Relaxed surfaces of Ti2GaC (P63/mmc)

Miller indices refer to the conventional cell with roughly a = 3.1 Å, c = 13.3 Å. A slab's termination, or an adsorbate's site, needn't be the most stable one. Unless it was free, the lattice is the bulk crystal's, which may come from another functional.

A (0001) slab with Cl added as an adsorbate (C6ClGa6Ti12), relaxed in r2SCAN with the first 15 atoms held:
25
Lattice="0 5.3142 0 -4.6023 2.6571 0 0 0 25.8594" pbc="T T F"
Ga -1.534 0.886 6.138
Ga -3.068 3.543 6.138
Ga 0 3.543 6.138
Ti -3.068 1.771 8.28
Ti 0 1.771 8.28
Ti -1.534 4.429 8.28
C 0 0 9.439
C -1.534 2.657 9.439
C -3.068 5.314 9.439
Ti -1.534 0.886 10.581
Ti -3.068 3.543 10.581
Ti 0 3.543 10.581
Ga -3.068 1.771 12.778
Ga 0 1.771 12.778
Ga -1.534 4.429 12.778
Ti 0 3.543 14.949
Ti -1.534 0.885 14.952
Ti -3.068 3.543 14.952
C -1.524 2.662 16.126
C -3.078 5.319 16.126
C 0 5.303 16.126
Ti 0 1.788 17.22
Ti -1.52 4.42 17.22
Ti -3.082 7.077 17.22
Cl 0 3.542 19.032

A (0001) slab with Cl added as an adsorbate (C6ClGa6Ti12), relaxed in r2SCAN with the first 15 atoms held:
25
Lattice="0 5.3142 0 -4.6023 2.6571 0 0 0 25.8594" pbc="T T F"
Ga -1.534 0.886 6.138
Ga -3.068 3.543 6.138
Ga 0 3.543 6.138
Ti -3.068 1.771 8.28
Ti 0 1.771 8.28
Ti -1.534 4.429 8.28
C 0 0 9.439
C -1.534 2.657 9.439
C -3.068 5.314 9.439
Ti -1.534 0.886 10.581
Ti -3.068 3.543 10.581
Ti 0 3.543 10.581
Ga -3.068 1.771 12.778
Ga 0 1.771 12.778
Ga -1.534 4.429 12.778
Ti -1.556 0.898 14.965
Ti 0 3.518 14.965
Ti -3.046 3.555 14.965
C 0 0 16.052
C -1.534 2.657 16.165
C -3.068 5.314 16.165
Ti 0 1.727 17.221
Ti -3.107 1.794 17.221
Ti -1.496 4.451 17.221
Cl 0 0 19.082
